Relaxed structures from a DFT study of the aqueous equilibrium [Cr(NH3)(H2O)5]³⁺ ⇌ [Cr(NH3)(OH)(H2O)4]²⁺ + H⁺

They can include metastable forms and fragments. Learned potentials proposed many of the starting structures.

A dissolved species (1 Cr, 13 H, 1 N and 5 O atoms, charge +3, quartet), relaxed in B3LYP-D4 in a continuum of water:
20
pbc="F F F"
Cr 0.022 0.079 0.045
N -0.829 -0.67 -1.653
H -0.732 -0.021 -2.442
H -1.834 -0.839 -1.529
H -0.404 -1.559 -1.936
O 1.27 -1.48 0.144
O -1.197 1.664 0.002
O 0.872 0.87 1.704
O -1.333 -0.89 1.154
O 1.334 1.101 -1.065
H 1.156 -2.102 0.885
H 2.225 -1.3 0.067
H -1.105 2.294 -0.736
H -2.15 1.51 0.131
H 1.335 0.271 2.317
H 0.341 1.481 2.246
H -1.211 -0.846 2.12
H -1.56 -1.815 0.944
H 2.027 1.586 -0.58
H 1.772 0.666 -1.819

A dissolved species (1 Cr, 13 H, 1 N and 5 O atoms, charge +3, quartet), relaxed in B3LYP-D4 in a continuum of water:
20
pbc="F F F"
Cr 0.021 0.002 0.055
N 0.706 -1.626 -0.97
H 1.548 -1.402 -1.511
H 0.958 -2.392 -0.334
H 0.009 -1.992 -1.629
O 0.817 1.215 -1.32
O -1.705 -0.059 -0.95
O -0.721 -1.2 1.473
O 1.753 0.047 1.061
O -0.628 1.588 1.13
H 0.597 2.161 -1.241
H 0.74 0.988 -2.265
H -1.897 0.666 -1.571
H -2.521 -0.226 -0.444
H -1.295 -0.784 2.142
H -1.138 -2.047 1.232
H 1.712 -0.04 2.03
H 2.376 0.77 0.863
H -1.366 2.116 0.775
H 0.033 2.215 1.475

A dissolved species (1 Cr, 13 H, 1 N and 5 O atoms, charge +3, quartet), relaxed in B3LYP-D4 in a continuum of water:
20
pbc="F F F"
Cr -0.039 0.04 0.005
N 0.347 -0.67 1.881
H 0.672 -1.643 1.871
H -0.49 -0.635 2.474
H 1.068 -0.111 2.352
O 0.326 -1.759 -0.785
O -1.973 -0.428 0.22
O -0.472 0.777 -1.831
O 1.876 0.572 -0.204
O -0.423 1.836 0.807
H 1.124 -1.859 -1.336
H -0.404 -2.2 -1.256
H -2.533 -0.318 -0.57
H -2.224 -1.28 0.623
H -0.359 1.732 -1.982
H -0.105 0.318 -2.608
H 2.589 -0.015 0.108
H 2.141 0.889 -1.086
H 0.2 2.561 0.62
H -1.322 2.195 0.698

A dissolved species with 12 outer waters (1 Cr, 37 H, 1 N and 17 O atoms, charge +3, quartet), relaxed in B3LYP-D4 in a continuum of water:
56
pbc="F F F"
Cr -0.683 -1.212 -0.838
N -1.138 -2.355 -2.499
H -1.759 -1.861 -3.146
H -1.611 -3.222 -2.228
H -0.294 -2.618 -3.021
O 0.294 -2.804 -0.089
O -1.687 0.329 -1.617
O -0.218 -0.125 0.77
O -2.384 -1.853 0.052
O 0.97 -0.576 -1.735
H -0.172 -3.182 0.695
H 1.226 -2.603 0.228
H -1.145 1.168 -1.734
H -2.503 0.563 -1.105
H 0.153 -0.617 1.56
H -0.885 0.519 1.133
H -2.188 -2.293 0.92
H -3.022 -1.112 0.224
H 1.679 -0.187 -1.141
H 1.407 -1.23 -2.349
O -0.217 2.499 -1.897
H 0.67 2.224 -2.176
H -0.545 3.12 -2.6
O -1.247 -3.097 2.143
H -0.624 -2.532 2.654
H -1.508 -3.83 2.72
O -1.235 4.203 -3.733
H -0.651 4.944 -3.96
H -1.442 3.785 -4.584
O -0.14 3.476 0.647
H -0.165 3.217 -0.309
H -0.201 4.443 0.668
O 2.638 -2.137 0.933
H 2.874 -1.252 0.557
H 3.429 -2.693 0.867
O 2.131 2.199 1.654
H 1.88 1.795 2.512
H 1.332 2.683 1.343
O 0.792 -1.4 2.866
H 1.078 -0.639 3.422
H 1.594 -1.731 2.407
O -1.879 1.741 1.75
H -1.902 1.807 2.717
H -1.333 2.505 1.429
O 2.852 0.351 -0.129
H 2.58 1.049 0.537
H 3.663 0.675 -0.549
O -3.679 0.499 0.17
H -3.211 1.06 0.836
H -4.603 0.788 0.137
O 1.842 -2.457 -3.388
H 2.42 -3.125 -2.986
H 2.296 -2.187 -4.202
O 1.49 0.953 4.12
H 2.229 0.967 4.749
H 0.751 1.366 4.595

A dissolved species (1 Cr, 12 H, 1 N and 5 O atoms, charge +2, quartet), relaxed in B3LYP-D4 in a continuum of water:
19
pbc="F F F"
Cr -0.137 0.001 0.112
N 1.48 0.827 1.082
H 1.657 1.788 0.774
H 2.347 0.299 0.938
H 1.314 0.862 2.092
O -1.235 0.559 1.504
O 1.163 -0.619 -1.395
O -0.439 1.723 -0.914
O -1.648 -0.891 -0.961
O 0.183 -1.796 0.99
H -2.176 0.392 1.338
H 0.753 -1.082 -2.145
H 1.775 0.03 -1.782
H -1.232 2.234 -0.676
H -0.407 1.687 -1.886
H -2.115 -1.624 -0.524
H -2.337 -0.302 -1.315
H 0.026 -1.844 1.948
H 1.031 -2.242 0.82

A dissolved species (1 Cr, 12 H, 1 N and 5 O atoms, charge +2, quartet), relaxed in B3LYP-D4 in a continuum of water:
19
pbc="F F F"
Cr -0.099 0.077 0.116
N 1.526 0.952 1.028
H 2.038 1.578 0.398
H 2.196 0.261 1.379
H 1.225 1.514 1.831
O -1.171 0.603 1.54
O 1.154 -0.448 -1.463
O -0.461 1.808 -0.875
O -1.617 -0.821 -0.936
O 0.334 -1.698 0.995
H -2.084 0.282 1.471
H 2.041 -0.797 -1.268
H 0.771 -1.045 -2.129
H -1.274 2.282 -0.632
H -0.422 1.792 -1.847
H -1.997 -1.63 -0.552
H -2.371 -0.256 -1.181
H 0.476 -2.469 0.418
H -0.265 -1.983 1.706

A dissolved species (1 Cr, 12 H, 1 N and 5 O atoms, charge +2, quartet), relaxed in B3LYP-D4 in a continuum of water:
19
pbc="F F F"
Cr 0.189 0.136 0.051
N -0.187 0.552 -1.928
H -1.132 0.917 -2.082
H -0.083 -0.276 -2.523
H 0.47 1.257 -2.277
O 1.201 -1.541 -0.475
O -1.572 -0.973 0.086
O -0.915 1.717 0.669
O 1.732 1.171 -0.04
O 0.489 -0.32 2.037
H -1.778 -1.43 0.92
H 2.166 -1.511 -0.353
H 0.652 -1.252 2.264
H -1.858 1.738 0.429
H 2.198 1.218 0.81
H -0.174 0.006 2.67
H -0.552 2.598 0.474
H 0.897 -2.391 -0.111
H -1.745 -1.617 -0.622

A dissolved species (1 Cr, 12 H, 1 N and 5 O atoms, charge +2, quartet), relaxed in B3LYP-D4 in a continuum of water:
19
pbc="F F F"
Cr 0.18 -0.047 -0.145
N 0.936 1.848 0.131
H 1.797 1.973 -0.409
H 1.165 2.036 1.112
H 0.282 2.576 -0.172
O -0.625 -1.929 -0.344
O -1.155 0.665 -1.494
O 1.426 -0.746 1.293
O 1.453 -0.349 -1.467
O -1.197 0.35 1.367
H 1.366 -1.224 -1.876
H -0.998 0.412 -2.42
H -1.897 -0.312 1.5
H 2.095 -1.393 1.008
H -1.529 -1.991 -0.698
H -1.641 1.215 1.383
H 1.032 -1.089 2.114
H -0.59 -2.517 0.43
H -2.101 0.521 -1.316

A dissolved species with 12 outer waters (1 Cr, 36 H, 1 N and 17 O atoms, charge +2, quartet), relaxed in B3LYP-D4 in a continuum of water:
55
pbc="F F F"
Cr 0.112 0.594 0.484
N 1.482 1.862 1.382
H 2.069 2.346 0.697
H 2.107 1.347 2.007
H 1.022 2.583 1.945
O -0.855 0.508 2.145
O 1.162 0.691 -1.264
O -0.94 2.247 -0.085
O -1.194 -0.667 -0.376
O 1.285 -0.954 0.964
H -1.355 -0.327 2.209
H 1.004 -0.052 -1.905
H 1.148 1.531 -1.795
H -1.686 2.453 0.546
H -1.298 2.261 -1.015
H -1.777 -1.187 0.236
H -1.602 -0.558 -1.274
H 1.23 -1.334 1.889
H 1.259 -1.724 0.323
O -2.254 -2.024 1.624
H -1.701 -2.839 1.501
H -3.171 -2.326 1.699
O 0.574 -1.34 -2.937
H 1.02 -1.405 -3.794
H -0.359 -1.08 -3.125
O 1.05 2.975 -2.693
H 1.054 3.682 -1.998
H 1.738 3.203 -3.336
O 0.544 0.523 4.395
H -0.067 0.572 5.145
H -0.028 0.591 3.575
O -2.59 2.507 1.971
H -3.494 2.174 1.86
H -2.037 1.706 2.2
O -1.959 -0.325 -2.909
H -1.925 0.662 -2.973
H -2.805 -0.605 -3.289
O -0.542 -4.065 1.136
H -0.941 -4.884 0.805
H 0.019 -3.732 0.395
O 1.261 -1.922 3.435
H 0.53 -2.545 3.565
H 1.002 -1.106 3.935
O 1.135 -2.96 -0.754
H 0.906 -2.502 -1.594
H 1.991 -3.427 -0.912
O 3.519 -4.278 -1.073
H 4.271 -3.679 -1.209
H 3.547 -4.878 -1.836
O -1.588 2.34 -2.691
H -0.676 2.636 -2.932
H -2.193 3.027 -3.01
O 0.719 4.522 -0.49
H 0.206 5.338 -0.594
H 0.069 3.844 -0.206
